Relaxed structures from a DFT study of the reaction N-Hf(NH2)(NEtMe)2* + NH3 → N-Hf(NH2)2(NEtMe)* + HNEtMe (co-reactant's ligand exchange; following N-H* + Hf(NEtMe)4 → N-Hf(NEtMe)3* + HNEtMe and then N-Hf(NEtMe)3* + NH3 → N-Hf(NH2)(NEtMe)2* + HNEtMe; the grafted Hf is bonded to one NH and one NH2 of the surface) on β-Si3N4(0001) with 6.0 NH2 and 6.0 NH per nm²

They can include metastable forms and reference structures, such as a clean host or a free molecule. Learned potentials proposed many of the starting structures, and made any amorphous part.

A slab (C6H65HfN73Si45), relaxed in r2SCAN+rVV10 with the first 60 atoms held:
190
Lattice="13.1581 0 0 -6.5791 11.3953 0 0 0 27.5" pbc="T T F"
H 10.907 0.976 6
H 6.859 1.361 6
H 1.971 1.461 6
H 4.328 4.775 6
H 0.28 5.159 6
H 8.55 5.26 6
H -2.251 8.573 6
H 6.859 8.958 6
H 1.971 9.058 6
H 4.546 1.866 6.36
H -0.657 2.727 6.36
H 9.268 3.005 6.359
H -2.033 5.664 6.36
H 5.922 6.525 6.36
H 2.69 6.803 6.359
H 4.546 9.463 6.36
H -0.657 10.323 6.36
H -3.89 10.602 6.359
N 8.772 0 7.197
Si 10.487 0.212 7.197
Si 7.731 1.378 7.197
Si 1.52 2.207 7.197
N -0.203 2.392 7.197
N 4.609 2.426 7.197
N 8.752 2.779 7.197
N 2.193 3.798 7.197
Si 3.908 4.011 7.197
Si 1.152 5.177 7.197
Si 8.099 6.006 7.197
N -1.97 6.225 7.197
N 6.376 6.19 7.197
N 2.173 6.577 7.197
N -4.386 7.597 7.197
Si -2.672 7.809 7.197
Si 7.731 8.975 7.197
Si 1.52 9.804 7.197
N -0.203 9.989 7.197
N 4.609 10.023 7.197
N -4.406 10.375 7.197
N 4.386 0 8.649
N 10.985 1.02 8.649
N 1.97 1.372 8.649
N 6.782 1.406 8.649
Si 5.059 1.591 8.649
Si -1.152 2.42 8.649
Si 9.251 3.586 8.649
N -2.193 3.798 8.649
N 4.406 4.818 8.649
N 0.203 5.205 8.649
N 8.549 5.171 8.649
Si -1.52 5.39 8.649
Si 5.427 6.218 8.649
Si 2.672 7.384 8.649
N 4.386 7.597 8.649
N -2.173 8.617 8.649
N 1.97 8.969 8.649
N 6.782 9.003 8.649
Si 5.059 9.188 8.649
Si -1.152 10.017 8.649
Si -3.908 11.183 8.649
N 8.768 0 10.129
Si 10.486 0.201 10.094
Si 7.735 1.39 10.103
Si 1.507 2.207 10.104
N -0.22 2.392 10.099
N 4.613 2.41 10.093
N 8.761 2.792 10.099
N 2.19 3.799 10.129
Si 3.911 3.996 10.1
Si 1.158 5.19 10.104
Si 8.085 6.008 10.1
N -1.962 6.211 10.097
N 6.36 6.186 10.093
N 2.176 6.594 10.097
N -4.384 7.596 10.127
Si -2.663 7.799 10.104
Si 7.743 8.987 10.099
Si 1.503 9.803 10.108
N -0.222 9.987 10.099
N 4.618 10.015 10.086
N -4.398 10.391 10.096
N 10.976 1.011 11.548
Si 5.404 6.203 11.547
N 6.798 9.009 11.548
Si 5.082 9.173 11.532
N 1.949 1.379 11.56
N 6.793 1.425 11.553
Si 5.071 1.584 11.555
Si -1.165 2.407 11.558
Si 9.248 3.605 11.557
N 4.402 4.797 11.554
N 0.215 5.217 11.562
N 8.535 5.18 11.558
Si -1.504 5.387 11.558
Si 2.66 7.411 11.558
N 4.382 7.595 11.635
N -2.17 8.596 11.561
N 1.953 8.983 11.563
Si -1.158 10 11.569
Si -3.914 11.199 11.561
N -2.192 3.8 11.658
N -2.192 11.39 11.655
N -0.172 2.381 12.947
N 4.54 2.449 12.927
N 8.745 2.738 12.942
N 6.406 6.222 12.927
N -2.018 6.252 12.941
N 2.174 6.537 12.943
N 4.577 10.039 12.903
N -4.419 10.326 12.941
Si 10.469 0.199 12.984
Si 7.701 1.379 13.029
Si 1.527 2.203 13.03
Si 3.884 4.022 13.016
Si 1.147 5.173 13.022
Si 8.097 6.02 13.006
Si -2.687 7.826 13.026
Si 7.712 8.964 13.022
N -0.155 9.997 12.955
Si 1.543 9.797 13.057
N 8.765 0.022 13.176
N 2.177 3.799 13.185
N 8.766 7.597 13.177
H 4.136 1.815 13.615
H 2.922 6.499 13.633
H 6.074 6.91 13.603
H 4.174 9.399 13.586
H -3.67 10.288 13.633
H -0.492 10.669 13.645
H -0.566 2.933 13.702
H 9.362 2.891 13.733
H -2.372 5.623 13.654
N 6.701 1.311 14.42
N 2.089 1.383 14.441
N 4.324 4.921 14.419
N -2.261 8.714 14.439
N 6.733 8.851 14.434
H 6.001 2.032 14.511
N 0.175 5.174 14.47
N 8.551 5.186 14.473
N 2.159 9.18 14.518
H 1.782 0.435 14.599
N 10.968 0.716 14.577
H 8.048 4.316 14.609
H 5.297 5.152 14.556
H -0.389 6.011 14.57
H -1.293 8.948 14.603
H 11.971 0.587 14.686
H 2 8.202 14.727
H 6.024 9.524 14.689
H 10.787 1.679 14.885
H 7.256 1.206 15.273
H 2.07 1.928 15.291
H -1.382 4.025 15.33
H 3.883 4.635 15.281
H 0.773 5.084 15.286
H 8.383 5.79 15.271
H -2.726 8.431 15.289
H 7.222 8.526 15.256
H 10.166 4.25 15.42
N 10.908 3.585 15.646
H 4.482 7.489 15.618
Hf 2.905 10.547 15.955
H 9.245 1.946 16.332
H 0.376 8.592 16.287
N 8.859 1.045 16.582
H -0.74 10.772 16.582
H 10.961 3.514 16.657
C 4.308 7.516 16.696
N 4.703 9.97 16.799
H 3.233 7.604 16.874
H 6.646 10.819 16.937
H 11.882 0.585 17.02
H 4.647 6.566 17.117
H 6.141 8.508 17.208
C 5.056 8.67 17.338
C 0.423 9.075 17.268
H -1.711 9.503 17.347
C 5.617 10.975 17.309
H 8.217 1.17 17.355
N 1.724 9.703 17.412
C -0.759 10.039 17.393
H 0.317 8.278 18.024
H -0.734 10.579 18.342
H 4.891 8.653 18.43
H 5.67 10.955 18.409
C 2.037 9.977 18.801
H 3.056 10.362 18.892
H 1.371 10.727 19.257
H 1.963 9.066 19.416

A slab (C6H65HfN73Si45), relaxed in r2SCAN+rVV10 with the first 60 atoms held:
190
Lattice="13.1581 0 0 -6.5791 11.3953 0 0 0 27.5" pbc="T T F"
H 10.907 0.976 6
H 6.859 1.361 6
H 1.971 1.461 6
H 4.328 4.775 6
H 0.28 5.159 6
H 8.55 5.26 6
H -2.251 8.573 6
H 6.859 8.958 6
H 1.971 9.058 6
H 4.546 1.866 6.36
H -0.657 2.727 6.36
H 9.268 3.005 6.359
H -2.033 5.664 6.36
H 5.922 6.525 6.36
H 2.69 6.803 6.359
H 4.546 9.463 6.36
H -0.657 10.323 6.36
H -3.89 10.602 6.359
N 8.772 0 7.197
Si 10.487 0.212 7.197
Si 7.731 1.378 7.197
Si 1.52 2.207 7.197
N -0.203 2.392 7.197
N 4.609 2.426 7.197
N 8.752 2.779 7.197
N 2.193 3.798 7.197
Si 3.908 4.011 7.197
Si 1.152 5.177 7.197
Si 8.099 6.006 7.197
N -1.97 6.225 7.197
N 6.376 6.19 7.197
N 2.173 6.577 7.197
N -4.386 7.597 7.197
Si -2.672 7.809 7.197
Si 7.731 8.975 7.197
Si 1.52 9.804 7.197
N -0.203 9.989 7.197
N 4.609 10.023 7.197
N -4.406 10.375 7.197
N 4.386 0 8.649
N 10.985 1.02 8.649
N 1.97 1.372 8.649
N 6.782 1.406 8.649
Si 5.059 1.591 8.649
Si -1.152 2.42 8.649
Si 9.251 3.586 8.649
N -2.193 3.798 8.649
N 4.406 4.818 8.649
N 0.203 5.205 8.649
N 8.549 5.171 8.649
Si -1.52 5.39 8.649
Si 5.427 6.218 8.649
Si 2.672 7.384 8.649
N 4.386 7.597 8.649
N -2.173 8.617 8.649
N 1.97 8.969 8.649
N 6.782 9.003 8.649
Si 5.059 9.188 8.649
Si -1.152 10.017 8.649
Si -3.908 11.183 8.649
N 8.771 -0.001 10.131
Si 10.493 0.199 10.106
Si 7.739 1.389 10.101
Si 1.505 2.209 10.102
N -0.219 2.388 10.095
N 4.616 2.414 10.093
N 8.76 2.792 10.093
N 2.193 3.799 10.131
Si 3.914 4 10.102
Si 1.161 5.191 10.101
Si 8.084 6.006 10.102
N -1.961 6.212 10.094
N 6.359 6.19 10.096
N 2.183 6.592 10.097
N -4.387 7.597 10.132
Si -2.666 7.796 10.099
Si 7.736 8.987 10.102
Si 1.507 9.802 10.11
N -0.218 9.99 10.091
N 4.615 10.007 10.098
N -4.4 10.388 10.093
Si 9.257 3.604 11.549
Si -1.168 10.012 11.544
N 4.382 0.004 11.636
N 10.991 0.993 11.563
N 1.951 1.377 11.556
N 6.794 1.431 11.558
Si 5.074 1.588 11.551
Si -1.162 2.397 11.559
N -2.184 3.795 11.638
N 4.417 4.794 11.56
N 0.22 5.221 11.556
N 8.533 5.174 11.556
Si -1.499 5.38 11.55
Si 5.416 6.206 11.559
Si 2.663 7.404 11.562
N -2.167 8.601 11.553
N 1.937 8.971 11.572
N 6.796 9.019 11.559
Si 5.073 9.183 11.564
Si -3.913 11.201 11.55
N 4.385 7.595 11.654
N -0.159 2.407 12.941
N 4.559 2.438 12.944
N 8.785 2.725 12.93
N -2.025 6.239 12.928
N 6.424 6.221 12.94
N 2.192 6.505 12.943
N 4.559 10.045 12.948
N -0.168 10.053 12.92
N -4.391 10.32 12.933
Si 10.475 0.225 13.038
Si 7.743 1.373 13.004
Si 1.533 2.202 13.021
Si 3.899 4.016 13.02
Si 1.146 5.15 13.019
Si 8.119 6.008 13.019
Si -2.682 7.815 13.006
Si 7.729 8.966 13.018
Si 1.524 9.805 13.055
N 8.766 0.003 13.175
N 2.196 3.789 13.184
N -4.383 7.6 13.185
H 4.114 1.807 13.61
H 9.557 2.651 13.594
H -0.509 3.064 13.637
H -2.452 5.609 13.607
H 2.972 6.42 13.597
H 6.088 6.904 13.619
H -3.654 10.31 13.634
H -0.562 10.663 13.627
H 4.192 9.42 13.664
H 1.836 7.965 14.333
N 2.101 1.369 14.43
H 6.077 2.175 14.417
N 4.34 4.917 14.425
N 0.134 5.074 14.416
N 8.685 5.177 14.425
N -2.159 8.671 14.431
N 6.746 8.903 14.431
N 10.879 1.118 14.452
N 6.788 1.45 14.469
H 8.412 4.211 14.533
H -0.552 5.806 14.525
H -1.145 8.729 14.454
N 1.923 8.972 14.49
H 1.752 0.433 14.581
H 5.313 5.146 14.564
H 6.073 9.637 14.603
H 11.851 1.302 14.651
H 7.435 1.676 15.223
H 10.361 0.834 15.282
H 2.038 1.919 15.277
H 3.896 4.623 15.284
H 0.626 4.903 15.283
H 8.588 5.692 15.289
H -2.496 8.212 15.271
H 7.241 8.65 15.274
H -0.133 11.357 15.653
H 5.101 7.653 15.872
H -0.858 9.94 16.034
H 3.414 7.279 16.125
H 0.061 7.414 16.131
N -0.103 10.561 16.311
Hf 2.065 9.54 16.478
C 4.298 7.705 16.624
N 4.021 9.094 16.97
N 8.997 0.119 17.082
H 6.085 9.535 17.061
H 8.303 0.836 17.246
C 0.122 7.29 17.221
H -0.349 10.911 17.231
H -1.982 6.775 17.34
H 0.43 6.239 17.385
H 4.816 5.778 17.466
H 5.014 10.845 17.539
H 9.81 0.375 17.629
C 5.141 9.761 17.581
N 1.136 8.188 17.73
H -1.644 8.485 17.676
C 4.651 6.804 17.806
C -1.278 7.464 17.815
H 5.566 7.137 18.299
H 3.849 6.8 18.545
H 5.293 9.49 18.637
H -1.286 7.254 18.886
C 1.411 8.007 19.137
H 1.597 6.948 19.381
H 2.303 8.572 19.417
H 0.592 8.346 19.789

A slab (C6H65HfN73Si45), relaxed in r2SCAN+rVV10 with the first 60 atoms held:
190
Lattice="13.1581 0 0 -6.5791 11.3953 0 0 0 27.5" pbc="T T F"
H 10.907 0.976 6
H 6.859 1.361 6
H 1.971 1.461 6
H 4.328 4.775 6
H 0.28 5.159 6
H 8.55 5.26 6
H -2.251 8.573 6
H 6.859 8.958 6
H 1.971 9.058 6
H 4.546 1.866 6.36
H -0.657 2.727 6.36
H 9.268 3.005 6.359
H -2.033 5.664 6.36
H 5.922 6.525 6.36
H 2.69 6.803 6.359
H 4.546 9.463 6.36
H -0.657 10.323 6.36
H -3.89 10.602 6.359
N 8.772 0 7.197
Si 10.487 0.212 7.197
Si 7.731 1.378 7.197
Si 1.52 2.207 7.197
N -0.203 2.392 7.197
N 4.609 2.426 7.197
N 8.752 2.779 7.197
N 2.193 3.798 7.197
Si 3.908 4.011 7.197
Si 1.152 5.177 7.197
Si 8.099 6.006 7.197
N -1.97 6.225 7.197
N 6.376 6.19 7.197
N 2.173 6.577 7.197
N -4.386 7.597 7.197
Si -2.672 7.809 7.197
Si 7.731 8.975 7.197
Si 1.52 9.804 7.197
N -0.203 9.989 7.197
N 4.609 10.023 7.197
N -4.406 10.375 7.197
N 4.386 0 8.649
N 10.985 1.02 8.649
N 1.97 1.372 8.649
N 6.782 1.406 8.649
Si 5.059 1.591 8.649
Si -1.152 2.42 8.649
Si 9.251 3.586 8.649
N -2.193 3.798 8.649
N 4.406 4.818 8.649
N 0.203 5.205 8.649
N 8.549 5.171 8.649
Si -1.52 5.39 8.649
Si 5.427 6.218 8.649
Si 2.672 7.384 8.649
N 4.386 7.597 8.649
N -2.173 8.617 8.649
N 1.97 8.969 8.649
N 6.782 9.003 8.649
Si 5.059 9.188 8.649
Si -1.152 10.017 8.649
Si -3.908 11.183 8.649
N 8.772 -0.001 10.131
Si 10.493 0.199 10.106
Si 7.739 1.389 10.101
Si 1.505 2.209 10.102
N -0.219 2.389 10.096
N 4.616 2.414 10.094
N 8.76 2.792 10.093
N 2.193 3.799 10.131
Si 3.914 4 10.102
Si 1.161 5.191 10.102
Si 8.084 6.005 10.102
N -1.96 6.212 10.095
N 6.359 6.189 10.096
N 2.183 6.592 10.096
N -4.386 7.596 10.131
Si -2.665 7.796 10.098
Si 7.737 8.987 10.101
Si 1.508 9.802 10.109
N -0.218 9.991 10.091
N 4.616 10.007 10.098
N -4.4 10.388 10.093
Si -1.167 10.012 11.544
N 4.383 0.005 11.637
N 10.991 0.994 11.563
N 1.951 1.377 11.556
N 6.794 1.428 11.558
Si 5.074 1.589 11.552
Si -1.163 2.399 11.56
Si 9.255 3.603 11.551
N -2.186 3.796 11.641
N 4.417 4.793 11.56
N 0.22 5.221 11.558
N 8.532 5.173 11.556
Si -1.499 5.381 11.553
Si 5.415 6.205 11.558
Si 2.664 7.403 11.561
N -2.167 8.601 11.551
N 1.938 8.97 11.57
N 6.796 9.019 11.557
Si 5.073 9.183 11.562
Si -3.913 11.202 11.55
N 4.386 7.595 11.652
N -0.159 2.41 12.942
N 4.562 2.439 12.945
N 8.78 2.724 12.932
N -2.022 6.244 12.932
N 6.423 6.219 12.94
N 2.194 6.506 12.941
N 4.56 10.044 12.947
N -0.167 10.052 12.921
N -4.392 10.32 12.931
Si 10.476 0.224 13.036
Si 7.742 1.369 13.005
Si 1.533 2.203 13.022
Si 3.9 4.016 13.021
Si 1.148 5.152 13.021
Si 8.118 6.006 13.019
Si -2.685 7.817 13.003
Si 7.73 8.965 13.015
Si 1.526 9.803 13.053
N 8.768 0 13.173
N 2.196 3.789 13.185
N -4.385 7.598 13.182
H 4.118 1.808 13.613
H 9.55 2.654 13.598
H -0.51 3.064 13.64
H -2.445 5.613 13.612
H 2.97 6.427 13.6
H 6.086 6.901 13.619
H -3.652 10.301 13.629
H -0.547 10.684 13.618
H 4.189 9.418 13.66
H 1.819 7.961 14.335
N 2.099 1.369 14.43
H 6.086 2.156 14.444
N 4.34 4.916 14.427
N 0.145 5.087 14.427
N 8.684 5.177 14.425
N -2.18 8.694 14.42
H -1.17 8.796 14.435
N 6.746 8.905 14.427
N 10.88 1.116 14.452
N 6.788 1.422 14.473
H 8.408 4.212 14.539
H -0.531 5.829 14.541
N 1.928 8.967 14.486
H 1.757 0.429 14.574
H 5.314 5.141 14.569
H 6.076 9.642 14.595
H 11.851 1.301 14.652
H 7.44 1.616 15.231
H 10.36 0.832 15.279
H 2.028 1.913 15.279
H 3.891 4.624 15.284
H 0.649 4.922 15.288
H 8.597 5.694 15.289
H -2.501 8.236 15.266
H 7.24 8.654 15.272
H -0.144 11.309 15.694
H 5.061 7.678 15.768
H -0.875 9.911 16.129
H 3.439 7.212 16.239
H -0.271 7.672 16.171
N -0.104 10.528 16.367
Hf 2.077 9.505 16.477
C 4.353 7.698 16.611
N 4.03 9.075 16.978
H 6.075 9.621 16.989
N 8.985 0.092 17.087
C -0.106 7.491 17.238
H 8.283 0.793 17.282
H -0.316 10.905 17.285
H 5.019 5.809 17.438
H -0.122 6.4 17.366
H 9.812 0.368 17.602
C 5.145 9.78 17.557
H 4.963 10.857 17.557
N 1.14 8.09 17.662
C 4.912 6.851 17.752
H -0.981 7.887 17.789
H 5.898 7.203 18.062
H 4.256 6.882 18.624
H 5.357 9.486 18.596
H 2.234 5.858 18.766
C 1.434 7.851 19.064
H 2.375 8.359 19.297
H 0.59 5.866 19.415
C 1.554 6.376 19.447
H 0.661 8.311 19.708
H 1.942 6.277 20.463

A slab (C6H65HfN73Si45), relaxed in r2SCAN+rVV10 with the first 60 atoms held:
190
Lattice="13.1581 0 0 -6.5791 11.3953 0 0 0 27.5" pbc="T T F"
H 10.907 0.976 6
H 6.859 1.361 6
H 1.971 1.461 6
H 4.328 4.775 6
H 0.28 5.159 6
H 8.55 5.26 6
H -2.251 8.573 6
H 6.859 8.958 6
H 1.971 9.058 6
H 4.546 1.866 6.36
H -0.657 2.727 6.36
H 9.268 3.005 6.359
H -2.033 5.664 6.36
H 5.922 6.525 6.36
H 2.69 6.803 6.359
H 4.546 9.463 6.36
H -0.657 10.323 6.36
H -3.89 10.602 6.359
N 8.772 0 7.197
Si 10.487 0.212 7.197
Si 7.731 1.378 7.197
Si 1.52 2.207 7.197
N -0.203 2.392 7.197
N 4.609 2.426 7.197
N 8.752 2.779 7.197
N 2.193 3.798 7.197
Si 3.908 4.011 7.197
Si 1.152 5.177 7.197
Si 8.099 6.006 7.197
N -1.97 6.225 7.197
N 6.376 6.19 7.197
N 2.173 6.577 7.197
N -4.386 7.597 7.197
Si -2.672 7.809 7.197
Si 7.731 8.975 7.197
Si 1.52 9.804 7.197
N -0.203 9.989 7.197
N 4.609 10.023 7.197
N -4.406 10.375 7.197
N 4.386 0 8.649
N 10.985 1.02 8.649
N 1.97 1.372 8.649
N 6.782 1.406 8.649
Si 5.059 1.591 8.649
Si -1.152 2.42 8.649
Si 9.251 3.586 8.649
N -2.193 3.798 8.649
N 4.406 4.818 8.649
N 0.203 5.205 8.649
N 8.549 5.171 8.649
Si -1.52 5.39 8.649
Si 5.427 6.218 8.649
Si 2.672 7.384 8.649
N 4.386 7.597 8.649
N -2.173 8.617 8.649
N 1.97 8.969 8.649
N 6.782 9.003 8.649
Si 5.059 9.188 8.649
Si -1.152 10.017 8.649
Si -3.908 11.183 8.649
N 8.769 0 10.127
Si 10.486 0.201 10.095
Si 7.736 1.39 10.102
Si 1.506 2.207 10.104
N -0.22 2.392 10.099
N 4.612 2.41 10.092
N 8.762 2.792 10.099
N 2.19 3.799 10.129
Si 3.91 3.996 10.1
Si 1.158 5.19 10.104
Si 8.086 6.008 10.1
N -1.962 6.211 10.097
N 6.36 6.185 10.093
N 2.176 6.594 10.097
N -4.384 7.596 10.127
Si -2.663 7.799 10.104
Si 7.743 8.987 10.099
Si 1.503 9.803 10.108
N -0.222 9.987 10.099
N 4.618 10.014 10.087
N -4.398 10.391 10.096
N 10.976 1.01 11.55
Si 5.405 6.201 11.548
N 6.798 9.007 11.548
Si 5.082 9.171 11.532
N 1.95 1.379 11.56
N 6.791 1.426 11.551
Si 5.07 1.584 11.555
Si -1.165 2.407 11.559
Si 9.249 3.605 11.558
N 4.402 4.797 11.554
N 0.215 5.217 11.562
N 8.537 5.18 11.558
Si -1.504 5.388 11.559
Si 2.66 7.41 11.559
N 4.382 7.593 11.635
N -2.17 8.597 11.56
N 1.953 8.982 11.563
Si -1.157 10 11.569
Si -3.913 11.2 11.56
N -2.191 3.801 11.659
N -2.192 11.39 11.655
N -0.172 2.379 12.948
N 4.541 2.45 12.927
N 8.744 2.739 12.942
N 6.408 6.22 12.928
N -2.016 6.256 12.942
N 2.172 6.537 12.943
N 4.577 10.037 12.902
N -4.42 10.327 12.94
Si 10.469 0.196 12.985
Si 7.701 1.378 13.026
Si 1.527 2.203 13.03
Si 3.883 4.022 13.016
Si 1.146 5.172 13.022
Si 8.099 6.019 13.007
Si -2.686 7.83 13.027
Si 7.712 8.963 13.022
N -0.154 9.996 12.955
Si 1.545 9.798 13.055
N 8.764 0.023 13.164
N 2.176 3.798 13.184
N 8.767 7.598 13.179
H 4.138 1.815 13.616
H 2.92 6.5 13.635
H 6.075 6.908 13.604
H 4.173 9.397 13.584
H -3.67 10.289 13.63
H -0.49 10.67 13.644
H -0.569 2.924 13.706
H 9.362 2.889 13.731
H -2.366 5.628 13.658
N 6.703 1.309 14.418
N 2.09 1.383 14.44
N 4.322 4.921 14.42
N -2.261 8.729 14.432
N 6.733 8.852 14.434
H 6.005 2.032 14.513
N 0.174 5.172 14.471
N 8.558 5.182 14.471
N 2.164 9.181 14.517
H 1.784 0.434 14.597
N 10.964 0.703 14.583
H 8.044 4.32 14.615
H 5.294 5.152 14.558
H -0.387 6.011 14.573
H -1.293 8.962 14.598
H 11.966 0.567 14.695
H 2.002 8.202 14.724
H 6.023 9.526 14.684
H 10.788 1.667 14.894
H 7.259 1.197 15.271
H 2.068 1.926 15.291
H -1.383 4.009 15.339
H 3.881 4.632 15.281
H 0.772 5.077 15.286
H 8.411 5.79 15.27
H -2.738 8.477 15.284
H 7.22 8.529 15.257
H 10.16 4.206 15.402
N 10.911 3.558 15.648
H 4.491 7.499 15.614
Hf 2.908 10.529 15.972
H 9.239 1.924 16.343
H 0.36 8.598 16.267
N 8.848 1.025 16.591
H -0.716 10.793 16.57
H 10.949 3.502 16.66
C 4.332 7.508 16.695
N 4.704 9.962 16.821
H 3.26 7.585 16.889
H 6.634 10.84 16.962
H 11.851 0.584 17.054
H 4.687 6.555 17.097
H 6.164 8.512 17.197
C 5.078 8.661 17.341
C 0.409 9.07 17.253
H -1.716 9.544 17.33
C 5.603 10.977 17.336
H 8.21 1.15 17.366
N 1.721 9.67 17.415
C -0.752 10.059 17.379
H 0.28 8.267 17.999
H -0.717 10.595 18.33
H 4.928 8.631 18.435
H 5.658 10.951 18.436
C 2.033 9.914 18.81
H 3.051 10.298 18.91
H 1.366 10.652 19.281
H 1.96 8.989 19.403

A slab (C3H56HfN72Si45), relaxed in r2SCAN+rVV10 with the first 60 atoms held:
177
Lattice="13.1581 0 0 -6.5791 11.3953 0 0 0 27.5" pbc="T T F"
H 10.907 0.976 6
H 6.859 1.361 6
H 1.971 1.461 6
H 4.328 4.775 6
H 0.28 5.159 6
H 8.55 5.26 6
H -2.251 8.573 6
H 6.859 8.958 6
H 1.971 9.058 6
H 4.546 1.866 6.36
H -0.657 2.727 6.36
H 9.268 3.005 6.359
H -2.033 5.664 6.36
H 5.922 6.525 6.36
H 2.69 6.803 6.359
H 4.546 9.463 6.36
H -0.657 10.323 6.36
H -3.89 10.602 6.359
N 8.772 0 7.197
Si 10.487 0.212 7.197
Si 7.731 1.378 7.197
Si 1.52 2.207 7.197
N -0.203 2.392 7.197
N 4.609 2.426 7.197
N 8.752 2.779 7.197
N 2.193 3.798 7.197
Si 3.908 4.011 7.197
Si 1.152 5.177 7.197
Si 8.099 6.006 7.197
N -1.97 6.225 7.197
N 6.376 6.19 7.197
N 2.173 6.577 7.197
N -4.386 7.597 7.197
Si -2.672 7.809 7.197
Si 7.731 8.975 7.197
Si 1.52 9.804 7.197
N -0.203 9.989 7.197
N 4.609 10.023 7.197
N -4.406 10.375 7.197
N 4.386 0 8.649
N 10.985 1.02 8.649
N 1.97 1.372 8.649
N 6.782 1.406 8.649
Si 5.059 1.591 8.649
Si -1.152 2.42 8.649
Si 9.251 3.586 8.649
N -2.193 3.798 8.649
N 4.406 4.818 8.649
N 0.203 5.205 8.649
N 8.549 5.171 8.649
Si -1.52 5.39 8.649
Si 5.427 6.218 8.649
Si 2.672 7.384 8.649
N 4.386 7.597 8.649
N -2.173 8.617 8.649
N 1.97 8.969 8.649
N 6.782 9.003 8.649
Si 5.059 9.188 8.649
Si -1.152 10.017 8.649
Si -3.908 11.183 8.649
Si 10.487 0.2 10.092
Si 7.734 1.386 10.102
Si 1.505 2.207 10.104
N -0.22 2.392 10.098
N 4.614 2.412 10.093
N 8.761 2.788 10.098
N 2.191 3.797 10.129
Si 3.911 3.997 10.101
Si 1.16 5.191 10.104
Si 8.086 6.009 10.1
N -1.961 6.214 10.094
N 6.359 6.187 10.096
N 2.18 6.594 10.1
N -4.385 7.597 10.125
Si -2.665 7.799 10.102
Si 7.741 8.986 10.1
Si 1.503 9.801 10.108
N -0.221 9.987 10.098
N 4.62 10.014 10.092
N -4.4 10.39 10.096
N 2.191 11.394 10.133
N 10.975 1.019 11.543
N 6.788 1.406 11.549
Si 9.251 3.606 11.549
Si 5.084 9.179 11.544
N 1.94 1.374 11.562
Si 5.067 1.583 11.554
Si -1.164 2.416 11.557
N -2.19 3.806 11.648
N 4.399 4.803 11.555
N 0.217 5.217 11.558
N 8.544 5.182 11.553
Si -1.5 5.391 11.554
Si 5.41 6.202 11.555
Si 2.662 7.408 11.566
N -2.17 8.598 11.558
N 1.956 8.983 11.563
N 6.799 9.004 11.552
Si -1.162 10.003 11.565
Si -3.92 11.196 11.563
N 4.386 7.598 11.654
N -2.2 11.391 11.655
N 4.536 2.453 12.924
N 8.739 2.73 12.922
N 6.418 6.197 12.936
N -2.009 6.255 12.938
N 2.162 6.538 12.95
N -0.159 10 12.949
N 4.59 10.067 12.916
N -4.422 10.319 12.944
Si 10.458 0.217 12.972
Si 7.691 1.38 13.03
Si 1.521 2.205 13.027
N -0.182 2.397 12.957
Si 3.878 4.027 13.016
Si 1.137 5.172 13.027
Si 8.112 6.009 13.011
Si -2.679 7.826 13.024
Si 7.714 8.95 13.027
Si 1.535 9.788 13.055
N 8.759 0.018 13.197
N 2.173 3.799 13.182
N -4.38 7.59 13.175
H 4.127 1.819 13.609
H -0.512 3.074 13.644
H 2.907 6.502 13.645
H 6.089 6.887 13.613
H 4.21 9.425 13.611
H -3.668 10.28 13.629
H -0.499 10.666 13.643
H -2.344 5.615 13.652
H 9.12 3.123 13.771
N 6.695 1.337 14.417
N 2.089 1.379 14.433
N 4.314 4.926 14.425
N 0.139 5.101 14.443
N -2.25 8.72 14.434
N 6.741 8.808 14.433
H 5.983 2.048 14.491
N 8.608 5.16 14.456
N 2.138 9.166 14.513
H 1.796 0.425 14.579
N 10.913 0.805 14.571
H 5.288 5.151 14.562
H -0.456 5.902 14.605
H -1.278 8.936 14.601
H 11.921 0.835 14.693
H 1.999 8.183 14.705
H 6.007 9.434 14.734
H 10.565 1.733 14.787
H 7.985 4.419 14.755
H 8.759 5.789 15.234
H 7.204 8.404 15.234
H 7.231 1.225 15.283
H 2.065 1.916 15.288
H 3.879 4.615 15.282
H 0.672 4.894 15.278
H -2.733 8.467 15.284
Hf 2.899 10.57 15.907
H 0.466 8.552 16.379
H 9.145 1.93 16.544
N 8.738 1.006 16.622
N 4.788 10.068 16.552
H 5.592 10.681 16.576
H 2.262 6.866 16.67
H 4.957 9.299 17.188
C 0.982 8.484 17.339
H 8.103 1.025 17.41
N 1.977 9.54 17.417
H 0.775 6.323 17.476
C 1.567 7.078 17.488
H 0.22 8.637 18.121
H 2.113 6.97 18.427
C 2.353 9.831 18.788
H 3.071 10.652 18.822
H 2.818 8.971 19.292
H 1.479 10.126 19.39
